Relaxed point defects in BaTaNbSe4 (Pbcm)

Each is one defect in a periodic cell, named by the atoms that it adds and removes. Nearby atoms may have rearranged, and its site needn't be the most stable one. Unless it was free, the lattice is the bulk crystal's, which may come from another functional.

One Ta vacancy (Ba16Nb16Se64Ta15, charge +1), relaxed in r2SCAN:
111
Lattice="0 0 -14.1515 12.292 0 -7.0758 0 -16.2736 0" pbc="T T T"
Se 12.289 -5.71 -21.216
Nb 11.156 -12.185 -19.507
Ba 11.082 -8.113 -19.475
Se 9.303 -2.415 -19.466
Ta 8.195 -12.22 -17.684
Se 6.239 -10.536 -17.736
Se 6.157 -5.7 -17.691
Se 12.287 -5.709 -17.711
Ta 10.258 -4.06 -17.693
Se 6.14 -2.416 -17.664
Nb 5.136 -12.171 -16.05
Ba 11.122 -0.044 -15.956
Ba 4.844 -16.242 -15.933
Se 9.149 -13.862 -15.904
Nb 11.269 -12.236 -15.926
Se 9.265 -10.589 -15.92
Ba 7.317 -8.125 -15.87
Se 3.15 -5.715 -15.925
Se 9.302 -5.713 -15.929
Nb 7.181 -4.093 -15.91
Se 9.181 -2.449 -15.922
Se 6.109 -13.809 -14.165
Ta 8.184 -12.205 -14.154
Se 12.277 -10.548 -14.17
Ta 4.103 -4.067 -14.154
Ta 10.257 -4.067 -14.155
Se 6.132 -2.417 -14.178
Se 12.275 -13.858 -14.13
Se 6.11 -10.603 -14.141
Se 6.13 -5.717 -14.132
Ba 1.202 -16.231 -12.458
Se 9.268 -13.821 -12.381
Nb 11.269 -12.17 -12.378
Se 3.013 -10.751 -12.391
Se 9.15 -10.545 -12.401
Ba 4.843 -8.175 -12.375
Se 3.026 -5.682 -12.391
Se 9.181 -5.687 -12.394
Nb 1.032 -4.04 -12.389
Nb 7.181 -4.042 -12.397
Se 3.149 -2.421 -12.388
Se 9.302 -2.421 -12.385
Ba 7.317 -0.006 -12.436
Nb 5.138 -12.241 -12.265
Ba 11.122 -8.092 -12.35
Se 3.282 -14.032 -12.121
Se 0.016 -13.83 -10.66
Se 0.046 -10.628 -10.654
Se 6.139 -5.722 -10.651
Se 6.245 -13.862 -10.568
Ta 8.208 -12.188 -10.617
Se 6.17 -10.552 -10.583
Ta 4.109 -4.071 -10.621
Ta 10.258 -4.075 -10.618
Se 0.012 -2.419 -10.621
Se 6.156 -2.437 -10.621
Se 12.289 -2.429 -10.601
Ta 2.154 -12.273 -10.534
Ba 1.172 -8.129 -8.872
Se 3.154 -5.721 -8.853
Nb 1.033 -4.097 -8.852
Nb 7.177 -4.109 -8.854
Se 3.03 -2.461 -8.852
Se 9.174 -2.464 -8.854
Ba 4.933 -0.044 -8.93
Se 9.104 -13.855 -8.85
Nb 5.121 -12.235 -8.842
Nb 11.159 -12.228 -8.804
Se 3.117 -10.592 -8.818
Se 9.209 -10.562 -8.839
Ba 7.302 -8.092 -8.834
Se 9.304 -5.721 -8.849
Ba 11.081 -0.027 -8.84
Se 3.015 -13.876 -8.732
Se 6.14 -13.857 -7.065
Se 12.184 -13.864 -7.076
Ta 2.008 -12.202 -7.07
Ta 8.175 -12.206 -7.072
Se 6.143 -10.551 -7.088
Se 12.2 -10.564 -7.074
Se 0.002 -5.712 -7.069
Se 6.139 -5.708 -7.055
Ta 4.104 -4.07 -7.079
Ta 10.255 -4.069 -7.078
Se 0.004 -2.424 -7.09
Se 6.138 -2.43 -7.109
Se 12.289 -2.426 -7.095
Se 3.016 -10.526 -5.406
Se 3.118 -13.818 -5.319
Se 9.203 -13.85 -5.3
Nb 5.124 -12.172 -5.311
Se 9.101 -10.554 -5.296
Se 3.029 -5.677 -5.311
Se 9.174 -5.674 -5.309
Nb 1.034 -4.04 -5.304
Nb 7.177 -4.029 -5.304
Se 3.155 -2.417 -5.31
Ba 1.175 -0.009 -5.289
Ba 7.298 -0.047 -5.331
Ba 4.939 -8.086 -5.238
Se 6.163 -13.867 -3.574
Ta 2.158 -12.133 -3.61
Se 0.048 -13.779 -3.5
Se 0.018 -10.579 -3.487
Se 0.012 -5.716 -3.539
Ta 4.109 -4.066 -3.537
Se 3.281 -10.377 -2.014
Nb 1.033 -4.097 -1.766
Se 3.025 -2.455 -1.774
Se 3.011 -13.661 -1.749
Ba 1.201 -8.175 -1.7

One Ta vacancy (Ba16Nb16Se64Ta15, charge -1, atomic moments summing to 1.6 μB), relaxed in r2SCAN:
111
Lattice="0 0 -14.1515 12.292 0 -7.0758 0 -16.2736 0" pbc="T T T"
Se 12.281 -5.715 -21.213
Nb 11.177 -12.191 -19.503
Ba 11.086 -8.156 -19.478
Se 9.292 -2.417 -19.457
Ta 8.211 -12.226 -17.696
Se 6.253 -10.55 -17.743
Se 6.147 -5.701 -17.684
Se 12.28 -5.716 -17.705
Ta 10.251 -4.063 -17.685
Se 6.128 -2.411 -17.653
Nb 5.161 -12.16 -16.021
Ba 11.126 -0.021 -15.952
Ba 4.807 -16.173 -15.931
Se 9.16 -13.864 -15.913
Se 3.002 -13.611 -15.868
Nb 11.276 -12.237 -15.938
Se 9.277 -10.587 -15.934
Ba 7.305 -8.16 -15.875
Se 3.134 -5.715 -15.917
Se 9.288 -5.716 -15.92
Nb 7.17 -4.092 -15.903
Se 9.177 -2.447 -15.916
Se 6.142 -13.818 -14.178
Ta 8.206 -12.205 -14.16
Se 12.285 -10.554 -14.175
Se 6.119 -2.411 -14.176
Se 12.288 -2.421 -14.159
Se 12.283 -13.855 -14.138
Se 6.145 -10.591 -14.137
Se 6.119 -5.723 -14.126
Se 12.288 -5.714 -14.143
Ta 4.095 -4.068 -14.148
Ta 10.25 -4.068 -14.148
Ba 1.2 -16.187 -12.462
Ba 7.305 -16.247 -12.434
Se 9.277 -13.824 -12.38
Nb 11.273 -12.17 -12.381
Se 3.008 -10.794 -12.434
Se 9.159 -10.546 -12.4
Ba 4.816 -8.235 -12.378
Ba 11.125 -8.116 -12.356
Se 3.024 -5.687 -12.383
Se 9.176 -5.689 -12.386
Nb 1.023 -4.044 -12.385
Nb 7.171 -4.044 -12.394
Se 3.135 -2.421 -12.383
Se 9.288 -2.419 -12.381
Nb 5.164 -12.247 -12.299
Se 3.31 -14.062 -12.139
Se 0.026 -13.843 -10.654
Se 0.066 -10.626 -10.657
Se 6.249 -13.858 -10.569
Ta 2.153 -12.283 -10.559
Ta 8.212 -12.187 -10.618
Se 6.168 -10.557 -10.591
Se 6.128 -5.726 -10.648
Ta 4.101 -4.07 -10.616
Ta 10.251 -4.072 -10.612
Se 0.004 -2.418 -10.618
Se 6.148 -2.435 -10.618
Se 12.281 -2.422 -10.597
Se 9.111 -13.851 -8.855
Ba 1.176 -8.162 -8.87
Ba 4.936 -0.017 -8.943
Ba 11.087 -16.255 -8.836
Nb 5.128 -12.238 -8.834
Nb 11.177 -12.222 -8.824
Se 3.122 -10.598 -8.838
Se 9.217 -10.56 -8.844
Ba 7.297 -8.123 -8.84
Se 3.144 -5.719 -8.846
Se 9.292 -5.719 -8.844
Nb 1.025 -4.095 -8.848
Nb 7.169 -4.105 -8.848
Se 3.027 -2.456 -8.845
Se 9.174 -2.457 -8.847
Se 3.018 -13.878 -8.746
Se 6.143 -13.867 -7.069
Se 12.205 -13.855 -7.082
Ta 2.025 -12.205 -7.082
Ta 8.167 -12.208 -7.081
Se 12.208 -10.562 -7.083
Se 6.145 -10.546 -7.09
Ta 4.099 -4.068 -7.072
Ta 10.248 -4.069 -7.072
Se 6.132 -2.423 -7.1
Se 12.28 -2.422 -7.088
Se 6.131 -5.713 -7.049
Se 3.018 -10.536 -5.412
Ba 1.175 -16.248 -5.288
Se 9.218 -13.854 -5.312
Se 3.119 -13.81 -5.314
Nb 5.132 -12.173 -5.329
Se 9.112 -10.564 -5.307
Se 3.026 -5.679 -5.306
Se 9.173 -5.681 -5.302
Nb 1.025 -4.041 -5.298
Nb 7.168 -4.031 -5.297
Se 3.144 -2.416 -5.303
Ba 7.294 -0.017 -5.314
Ba 4.928 -8.122 -5.211
Se 6.164 -13.856 -3.568
Ta 2.146 -12.124 -3.597
Se 0.066 -13.785 -3.51
Se 0.023 -10.563 -3.51
Se 0.002 -5.719 -3.533
Ta 4.1 -4.066 -3.53
Se 3.316 -10.328 -2.027
Nb 1.023 -4.093 -1.761
Se 3.023 -2.45 -1.767
Ba 1.196 -8.221 -1.698

One Ta vacancy (Ba16Nb16Se64Ta15, charge -3, atomic moments summing to 1.5 μB), relaxed in r2SCAN:
111
Lattice="0 0 -14.1515 12.292 0 -7.0758 0 -16.2736 0" pbc="T T T"
Nb 11.169 -12.189 -19.486
Ba 11.091 -8.194 -19.466
Se 9.281 -2.416 -19.463
Ta 8.219 -12.229 -17.703
Se 6.246 -10.569 -17.726
Se 12.279 -5.714 -17.71
Ta 10.246 -4.063 -17.692
Se 6.118 -2.409 -17.655
Se 12.288 -2.415 -17.699
Ba 11.135 -16.27 -15.953
Nb 5.185 -12.162 -15.955
Ba 4.791 -16.116 -15.917
Se 9.168 -13.864 -15.91
Nb 11.28 -12.237 -15.931
Se 9.284 -10.586 -15.933
Ba 7.295 -8.189 -15.879
Se 3.124 -5.717 -15.922
Se 9.279 -5.718 -15.926
Nb 7.165 -4.089 -15.907
Se 9.177 -2.443 -15.923
Se 2.983 -13.596 -15.823
Se 6.174 -13.834 -14.176
Se 12.283 -5.72 -14.152
Ta 4.089 -4.067 -14.155
Ta 10.246 -4.069 -14.156
Se 6.113 -2.408 -14.181
Se 12.285 -2.418 -14.16
Se 12.29 -13.857 -14.135
Ta 8.219 -12.205 -14.148
Se 6.181 -10.573 -14.123
Se 6.112 -5.725 -14.134
Ba 1.188 -16.152 -12.466
Se 2.993 -10.795 -12.458
Ba 7.299 -16.219 -12.432
Se 9.288 -13.829 -12.364
Nb 11.28 -12.174 -12.377
Se 9.171 -10.545 -12.387
Ba 4.803 -8.282 -12.391
Ba 11.139 -8.143 -12.353
Se 3.023 -5.688 -12.39
Se 9.177 -5.695 -12.394
Nb 1.019 -4.042 -12.391
Nb 7.165 -4.047 -12.401
Se 3.125 -2.417 -12.392
Se 9.28 -2.418 -12.389
Nb 5.183 -12.241 -12.345
Se 3.305 -14.058 -12.172
Se 6.12 -5.727 -10.656
Se 0.034 -13.841 -10.643
Se 6.24 -13.848 -10.579
Ta 2.161 -12.276 -10.569
Ta 8.212 -12.186 -10.606
Se 0.078 -10.625 -10.647
Se 6.159 -10.566 -10.599
Se 12.289 -5.722 -10.611
Ta 4.095 -4.067 -10.624
Ta 10.246 -4.073 -10.619
Se 6.143 -2.433 -10.627
Se 12.278 -2.424 -10.603
Ba 4.943 -16.267 -8.95
Ba 1.179 -8.191 -8.882
Ba 7.289 -8.15 -8.856
Se 3.135 -5.717 -8.855
Se 9.281 -5.719 -8.851
Nb 1.021 -4.09 -8.852
Nb 7.163 -4.102 -8.855
Se 3.027 -2.45 -8.851
Se 9.174 -2.453 -8.855
Ba 11.092 -16.22 -8.844
Se 3.017 -13.881 -8.751
Se 9.103 -13.858 -8.848
Nb 5.126 -12.241 -8.825
Nb 11.167 -12.225 -8.814
Se 3.129 -10.594 -8.832
Se 9.225 -10.551 -8.835
Se 6.146 -13.868 -7.064
Se 12.215 -13.885 -7.082
Ta 2.04 -12.209 -7.075
Ta 8.175 -12.208 -7.075
Se 0.003 -10.557 -7.092
Se 6.15 -10.547 -7.087
Se 12.226 -10.535 -7.072
Se 6.127 -5.717 -7.057
Se 12.273 -5.715 -7.064
Ta 4.096 -4.068 -7.079
Ta 10.242 -4.067 -7.079
Se 6.129 -2.419 -7.102
Se 12.274 -2.419 -7.096
Se 3.018 -10.531 -5.405
Ba 7.286 -16.261 -5.297
Ba 1.174 -16.221 -5.275
Se 9.23 -13.867 -5.312
Se 3.131 -13.822 -5.308
Nb 5.124 -12.172 -5.332
Se 9.106 -10.555 -5.305
Se 3.028 -5.687 -5.314
Se 9.174 -5.683 -5.31
Nb 1.021 -4.047 -5.304
Nb 7.163 -4.034 -5.3
Se 3.135 -2.418 -5.309
Ba 4.941 -8.15 -5.203
Ta 2.173 -12.131 -3.583
Se 0.084 -13.78 -3.502
Se 6.159 -13.841 -3.549
Se 0.036 -10.572 -3.506
Se 6.141 -5.703 -3.534
Ta 4.094 -4.069 -3.535
Se 3.321 -10.321 -1.991
Nb 1.019 -4.092 -1.765
Se 3.024 -2.447 -1.775
Ba 1.184 -8.256 -1.686

One Ta vacancy (Ba16Nb16Se64Ta15, charge -5), relaxed in r2SCAN:
111
Lattice="0 0 -14.1515 12.292 0 -7.0758 0 -16.2736 0" pbc="T T T"
Se 9.237 -13.873 -19.458
Nb 11.154 -12.173 -19.482
Ba 11.086 -8.23 -19.462
Se 9.299 -2.413 -19.465
Ta 8.2 -12.239 -17.707
Se 6.225 -10.573 -17.724
Ta 10.263 -4.061 -17.691
Se 6.137 -2.408 -17.664
Ba 11.145 -16.249 -15.952
Nb 5.156 -12.191 -15.99
Ba 4.829 -16.125 -15.916
Se 9.142 -13.879 -15.899
Se 2.968 -13.68 -15.855
Nb 11.254 -12.242 -15.929
Se 9.261 -10.591 -15.93
Ba 7.291 -8.209 -15.89
Se 3.142 -5.726 -15.921
Se 9.293 -5.723 -15.926
Nb 7.183 -4.088 -15.915
Se 9.195 -2.44 -15.921
Se 6.128 -13.818 -14.154
Se 12.281 -10.554 -14.175
Ta 4.108 -4.065 -14.156
Ta 10.265 -4.069 -14.156
Se 6.135 -2.409 -14.179
Se 12.271 -13.857 -14.129
Ta 8.186 -12.204 -14.148
Se 6.136 -10.587 -14.139
Se 0 -5.719 -14.134
Se 6.137 -5.718 -14.139
Ba 1.191 -16.119 -12.475
Ba 7.306 -16.203 -12.433
Se 9.263 -13.817 -12.366
Nb 11.253 -12.164 -12.376
Se 2.983 -10.692 -12.396
Se 9.137 -10.531 -12.391
Ba 4.851 -8.267 -12.399
Ba 11.141 -8.162 -12.369
Se 3.043 -5.684 -12.39
Se 9.195 -5.695 -12.395
Nb 1.038 -4.036 -12.393
Nb 7.185 -4.043 -12.399
Se 3.143 -2.407 -12.394
Se 9.299 -2.414 -12.389
Nb 5.148 -12.209 -12.309
Se 3.253 -13.986 -12.209
Se 6.141 -5.726 -10.653
Se 0.003 -13.838 -10.642
Se 6.218 -13.847 -10.583
Ta 8.194 -12.18 -10.596
Se 0.043 -10.62 -10.638
Se 12.288 -10.564 -10.587
Se 6.147 -10.549 -10.575
Se 0.003 -5.709 -10.644
Ta 4.113 -4.064 -10.626
Ta 10.265 -4.076 -10.62
Se 0.013 -2.409 -10.625
Se 6.16 -2.426 -10.622
Ta 2.115 -12.252 -10.548
Ba 4.945 -16.247 -8.932
Se 9.09 -13.862 -8.851
Ba 1.194 -8.211 -8.918
Se 3.148 -5.715 -8.857
Se 9.298 -5.723 -8.851
Nb 1.036 -4.087 -8.855
Nb 7.183 -4.101 -8.855
Se 9.198 -2.455 -8.856
Se 3.045 -2.449 -8.852
Ba 11.097 -16.186 -8.85
Se 2.986 -13.893 -8.761
Nb 5.098 -12.248 -8.831
Nb 11.167 -12.241 -8.832
Se 3.123 -10.588 -8.811
Se 9.233 -10.559 -8.826
Ba 7.306 -8.17 -8.832
Se 6.134 -13.863 -7.063
Se 12.225 -13.868 -7.082
Ta 2.037 -12.209 -7.074
Ta 8.177 -12.215 -7.068
Se 6.141 -10.565 -7.089
Se 12.244 -10.554 -7.068
Se 0.009 -5.724 -7.081
Se 6.144 -5.716 -7.057
Ta 4.111 -4.067 -7.081
Ta 10.262 -4.068 -7.079
Se 0.01 -2.414 -7.085
Se 6.145 -2.418 -7.105
Se 2.99 -10.537 -5.377
Ba 1.189 -16.199 -5.257
Ba 7.303 -16.245 -5.325
Se 3.114 -13.818 -5.31
Nb 5.108 -12.177 -5.323
Se 9.082 -10.552 -5.298
Se 3.046 -5.687 -5.315
Se 9.196 -5.681 -5.309
Nb 1.035 -4.051 -5.306
Nb 7.183 -4.034 -5.304
Se 3.146 -2.42 -5.309
Ba 4.942 -8.176 -5.23
Se 6.151 -13.865 -3.564
Ta 2.099 -12.155 -3.585
Se 0.043 -13.792 -3.521
Se 0.013 -5.731 -3.54
Se 6.156 -5.708 -3.544
Ta 4.11 -4.07 -3.535
Se 0.005 -2.43 -3.522
Se 3.273 -10.384 -1.942
Nb 1.037 -4.099 -1.766
Se 3.041 -2.449 -1.776
Ba 1.184 -8.287 -1.681
Se 0.001 -2.417 -0.027

One Ta vacancy (Ba16Nb16Se64Ta15, charge -2, atomic moments summing to 0.7 μB), relaxed in r2SCAN:
111
Lattice="0 0 -14.1515 12.292 0 -7.0758 0 -16.2736 0" pbc="T T T"
Se 9.229 -13.859 -19.461
Nb 11.191 -12.195 -19.484
Ba 11.087 -8.174 -19.468
Se 9.285 -2.416 -19.463
Ta 8.22 -12.229 -17.696
Se 6.26 -10.56 -17.736
Se 6.144 -5.701 -17.686
Se 12.279 -5.714 -17.709
Ta 10.247 -4.063 -17.692
Se 6.119 -2.408 -17.653
Se 12.289 -2.416 -17.698
Nb 5.176 -12.15 -15.985
Ba 4.77 -16.135 -15.921
Se 9.169 -13.864 -15.908
Nb 11.283 -12.237 -15.931
Se 9.283 -10.586 -15.929
Ba 7.301 -8.17 -15.876
Se 3.126 -5.716 -15.922
Se 9.282 -5.717 -15.926
Nb 7.164 -4.091 -15.906
Se 9.174 -2.445 -15.923
Ba 11.129 -0.014 -15.949
Se 2.993 -13.565 -15.828
Se 6.163 -13.827 -14.18
Ta 4.089 -4.067 -14.155
Ta 10.245 -4.068 -14.155
Se 6.112 -2.408 -14.182
Se 12.285 -2.421 -14.161
Se 12.29 -13.857 -14.134
Ta 8.216 -12.206 -14.149
Se 6.168 -10.582 -14.123
Se 6.11 -5.726 -14.129
Se 12.283 -5.716 -14.149
Ba 1.185 -16.171 -12.471
Se 3.001 -10.836 -12.463
Ba 7.302 -16.236 -12.432
Se 9.288 -13.83 -12.368
Nb 11.28 -12.173 -12.378
Se 9.17 -10.545 -12.391
Ba 4.777 -8.27 -12.383
Ba 11.131 -8.125 -12.356
Se 3.019 -5.686 -12.39
Se 9.174 -5.692 -12.394
Nb 1.018 -4.042 -12.39
Nb 7.165 -4.045 -12.401
Se 3.126 -2.419 -12.391
Se 9.282 -2.419 -12.388
Nb 5.174 -12.257 -12.32
Se 3.324 -14.096 -12.13
Se 6.12 -5.728 -10.657
Se 0.028 -13.851 -10.641
Se 6.256 -13.853 -10.566
Ta 2.15 -12.292 -10.564
Ta 8.22 -12.186 -10.609
Se 0.076 -10.622 -10.649
Se 6.164 -10.565 -10.598
Se 12.29 -5.721 -10.612
Ta 4.095 -4.068 -10.624
Ta 10.246 -4.073 -10.619
Se 6.143 -2.435 -10.625
Se 12.278 -2.424 -10.603
Ba 1.176 -8.175 -8.867
Ba 7.293 -8.136 -8.851
Se 3.138 -5.718 -8.854
Se 9.284 -5.72 -8.851
Nb 1.021 -4.092 -8.852
Nb 7.163 -4.105 -8.854
Se 3.026 -2.454 -8.851
Se 9.171 -2.455 -8.855
Ba 4.934 -0.005 -8.949
Ba 11.089 -16.238 -8.846
Se 9.117 -13.849 -8.848
Nb 5.133 -12.24 -8.824
Nb 11.186 -12.22 -8.822
Se 3.126 -10.598 -8.844
Se 9.227 -10.556 -8.836
Se 3.021 -13.88 -8.741
Se 6.148 -13.869 -7.062
Se 12.208 -13.881 -7.083
Ta 2.036 -12.207 -7.076
Ta 8.173 -12.207 -7.076
Se 0.001 -10.555 -7.093
Se 6.152 -10.543 -7.086
Se 12.211 -10.538 -7.076
Se 6.127 -5.716 -7.054
Se 12.273 -5.714 -7.064
Ta 4.097 -4.068 -7.079
Ta 10.242 -4.068 -7.079
Se 6.13 -2.42 -7.104
Se 12.274 -2.421 -7.096
Se 3.02 -10.53 -5.415
Ba 1.174 -16.236 -5.285
Se 3.126 -13.815 -5.302
Nb 5.13 -12.171 -5.33
Se 9.121 -10.567 -5.304
Se 3.026 -5.683 -5.314
Se 9.17 -5.681 -5.309
Nb 1.022 -4.045 -5.303
Nb 7.163 -4.031 -5.3
Se 3.138 -2.417 -5.309
Ba 7.291 -0.003 -5.302
Ba 4.931 -8.135 -5.198
Se 6.162 -13.845 -3.553
Ta 2.159 -12.114 -3.59
Se 0.083 -13.782 -3.505
Se 0.029 -10.56 -3.511
Ta 4.095 -4.068 -3.535
Se 3.338 -10.29 -2.031
Nb 1.018 -4.093 -1.765
Se 3.02 -2.449 -1.775
Ba 1.183 -8.238 -1.683

One Ta vacancy (Ba16Nb16Se64Ta15, charge -4, atomic moments summing to 0.7 μB), relaxed in r2SCAN:
111
Lattice="0 0 -14.1515 12.292 0 -7.0758 0 -16.2736 0" pbc="T T T"
Se 12.275 -5.718 -21.214
Se 9.246 -13.869 -19.461
Nb 11.191 -12.186 -19.481
Ba 11.094 -8.216 -19.466
Se 9.284 -2.417 -19.463
Ta 8.222 -12.236 -17.704
Se 6.261 -10.567 -17.738
Se 12.281 -5.715 -17.713
Ta 10.248 -4.065 -17.691
Se 6.119 -2.406 -17.656
Se 12.289 -2.413 -17.7
Nb 5.179 -12.158 -15.987
Ba 11.134 -16.264 -15.946
Ba 4.771 -16.097 -15.917
Se 9.163 -13.869 -15.904
Nb 11.274 -12.239 -15.933
Se 9.281 -10.585 -15.932
Ba 7.284 -8.2 -15.877
Se 3.124 -5.719 -15.922
Se 9.278 -5.721 -15.925
Nb 7.164 -4.089 -15.908
Se 9.178 -2.443 -15.924
Se 2.983 -13.566 -15.807
Se 6.157 -13.822 -14.177
Se 12.286 -5.719 -14.154
Ta 4.09 -4.066 -14.156
Ta 10.247 -4.068 -14.156
Se 6.112 -2.405 -14.184
Se 12.288 -2.417 -14.16
Se 12.286 -13.853 -14.133
Ta 8.211 -12.203 -14.15
Se 6.163 -10.585 -14.122
Se 6.112 -5.725 -14.132
Ba 1.178 -16.137 -12.474
Se 2.995 -10.826 -12.464
Ba 7.293 -16.209 -12.437
Se 9.281 -13.823 -12.365
Nb 11.272 -12.169 -12.374
Se 9.159 -10.539 -12.39
Ba 4.785 -8.302 -12.391
Ba 11.13 -8.147 -12.372
Se 3.024 -5.688 -12.39
Se 9.177 -5.692 -12.394
Nb 1.02 -4.041 -12.392
Nb 7.165 -4.045 -12.403
Se 3.124 -2.414 -12.393
Se 9.28 -2.415 -12.39
Nb 5.178 -12.248 -12.312
Se 3.329 -14.098 -12.141
Se 6.122 -5.73 -10.658
Se 0.021 -13.854 -10.636
Se 6.259 -13.851 -10.563
Ta 2.135 -12.285 -10.56
Ta 8.217 -12.18 -10.596
Se 0.076 -10.621 -10.644
Se 6.16 -10.562 -10.589
Se 12.289 -5.725 -10.615
Ta 4.097 -4.067 -10.626
Ta 10.248 -4.072 -10.62
Se 6.145 -2.431 -10.626
Se 12.28 -2.423 -10.602
Ba 4.938 -16.255 -8.954
Ba 1.182 -8.201 -8.885
Se 3.136 -5.717 -8.856
Se 9.283 -5.72 -8.853
Nb 1.022 -4.089 -8.855
Nb 7.166 -4.103 -8.856
Se 3.03 -2.451 -8.851
Se 9.18 -2.452 -8.855
Ba 11.093 -16.195 -8.85
Se 9.117 -13.847 -8.847
Nb 5.121 -12.247 -8.826
Nb 11.196 -12.228 -8.837
Se 3.128 -10.596 -8.837
Se 9.243 -10.554 -8.827
Ba 7.299 -8.164 -8.849
Se 3.007 -13.889 -8.743
Se 6.146 -13.867 -7.062
Se 12.241 -13.865 -7.088
Ta 2.044 -12.207 -7.074
Ta 8.182 -12.211 -7.071
Se 0 -10.558 -7.096
Se 6.151 -10.553 -7.088
Se 12.248 -10.551 -7.071
Se 6.13 -5.719 -7.057
Ta 4.098 -4.068 -7.081
Ta 10.245 -4.069 -7.08
Se 6.131 -2.418 -7.104
Se 12.275 -2.418 -7.099
Se 3.008 -10.536 -5.394
Ba 7.297 -16.253 -5.308
Ba 1.181 -16.207 -5.277
Se 3.12 -13.805 -5.289
Nb 5.128 -12.172 -5.328
Se 9.116 -10.565 -5.303
Se 3.03 -5.686 -5.315
Se 9.179 -5.685 -5.31
Nb 1.022 -4.047 -5.304
Nb 7.166 -4.034 -5.301
Se 3.136 -2.418 -5.31
Ba 4.933 -8.164 -5.201
Se 6.164 -13.851 -3.554
Ta 2.115 -12.122 -3.576
Se 0.074 -13.79 -3.514
Se 0.009 -10.549 -3.52
Se 6.143 -5.705 -3.537
Ta 4.096 -4.069 -3.535
Se 3.341 -10.285 -2.008
Nb 1.019 -4.094 -1.767
Se 3.025 -2.447 -1.776
Ba 1.175 -8.27 -1.685

One Nb vacancy (Ba16Nb15Se64Ta16, charge +1), relaxed in r2SCAN:
111
Lattice="0 0 -14.1515 12.292 0 -7.0758 0 -16.2736 0" pbc="T T T"
Se 12.278 -13.866 -21.202
Se 9.246 -13.819 -19.456
Nb 11.242 -12.18 -19.461
Ba 11.149 -8.124 -19.463
Se 9.226 -5.674 -19.46
Se 9.363 -2.489 -19.458
Se 12.28 -13.865 -17.717
Ta 8.165 -12.21 -17.691
Se 12.272 -10.569 -17.672
Se 12.283 -2.498 -17.654
Se 6.166 -2.428 -17.683
Se 12.26 -5.765 -17.616
Ta 10.256 -4.106 -17.575
Ba 4.929 -16.265 -15.894
Se 9.112 -13.863 -15.918
Nb 5.087 -12.232 -15.92
Nb 11.237 -12.248 -15.929
Se 3.089 -10.592 -15.918
Se 9.243 -10.601 -15.917
Ba 7.313 -8.206 -15.909
Se 9.289 -5.756 -15.859
Nb 7.21 -4.111 -15.938
Se 3.024 -2.467 -15.883
Se 9.197 -2.46 -15.9
Ba 11.116 -0.006 -15.939
Se 3.155 -5.654 -15.847
Ta 2.009 -12.21 -14.154
Ta 8.147 -12.206 -14.156
Se 12.264 -10.575 -14.165
Se 6.309 -2.389 -14.22
Se 12.269 -13.856 -14.141
Se 6.112 -13.844 -14.139
Se 6.102 -10.551 -14.143
Se 6.195 -5.712 -14.13
Ta 10.289 -4.074 -14.141
Ta 4.284 -3.967 -14.108
Ba 7.306 -16.221 -12.38
Se 3.063 -13.83 -12.381
Se 9.227 -13.819 -12.381
Nb 5.068 -12.18 -12.385
Nb 11.231 -12.186 -12.385
Se 2.953 -10.559 -12.381
Se 9.101 -10.571 -12.381
Ba 11.061 -8.187 -12.385
Ba 4.782 -8.03 -12.383
Se 9.206 -5.681 -12.385
Se 3.006 -5.363 -12.389
Nb 7.226 -4.022 -12.387
Se 9.335 -2.405 -12.384
Se 3.554 -2.119 -12.387
Ba 1.211 -0.116 -12.388
Ta 4.274 -3.966 -10.659
Se 12.27 -13.855 -10.625
Se 6.112 -13.843 -10.626
Ta 2.01 -12.21 -10.613
Ta 8.147 -12.207 -10.612
Se 6.102 -10.55 -10.621
Se 12.263 -10.574 -10.599
Se 6.192 -5.706 -10.637
Ta 10.292 -4.075 -10.626
Se 6.305 -2.395 -10.548
Ba 4.931 -16.266 -8.872
Ba 7.313 -8.203 -8.858
Se 9.288 -5.753 -8.908
Se 3.152 -5.654 -8.926
Se 3.022 -2.466 -8.89
Se 9.197 -2.464 -8.87
Se 2.967 -13.855 -8.841
Se 9.113 -13.864 -8.844
Nb 5.087 -12.232 -8.849
Nb 11.236 -12.248 -8.841
Se 3.091 -10.594 -8.842
Se 9.241 -10.602 -8.844
Ba 1.181 -8.165 -8.825
Nb 0.97 -4.111 -8.785
Nb 7.212 -4.111 -8.824
Ba 11.116 -0.011 -8.835
Se 12.259 -5.756 -7.151
Ta 10.248 -4.105 -7.184
Se 6.126 -13.856 -7.064
Ta 2.013 -12.208 -7.076
Ta 8.165 -12.21 -7.075
Se 6.128 -10.571 -7.087
Se 12.272 -10.569 -7.095
Se 6.147 -5.731 -7.064
Ta 4.128 -4.067 -7.095
Se 12.282 -2.498 -7.114
Se 0.012 -2.406 -7.06
Se 6.164 -2.427 -7.083
Se 0.013 -5.739 -7.015
Ba 7.367 -16.254 -5.308
Ba 1.206 -16.223 -5.307
Se 3.098 -13.815 -5.304
Nb 5.092 -12.18 -5.31
Se 2.965 -10.558 -5.306
Se 9.126 -10.554 -5.306
Ba 4.957 -8.168 -5.306
Se 3.071 -5.68 -5.31
Nb 7.202 -4.058 -5.307
Nb 1.062 -4.04 -5.312
Se 3.182 -2.419 -5.308
Se 0.015 -5.737 -3.607
Se 6.152 -5.731 -3.552
Se 0.014 -2.41 -3.56
Se 6.126 -13.855 -3.549
Ta 2.012 -12.207 -3.539
Se 6.127 -10.571 -3.526
Ta 4.133 -4.067 -3.522
Se 2.967 -13.854 -1.77
Ba 1.18 -8.158 -1.79
Nb 0.971 -4.112 -1.828
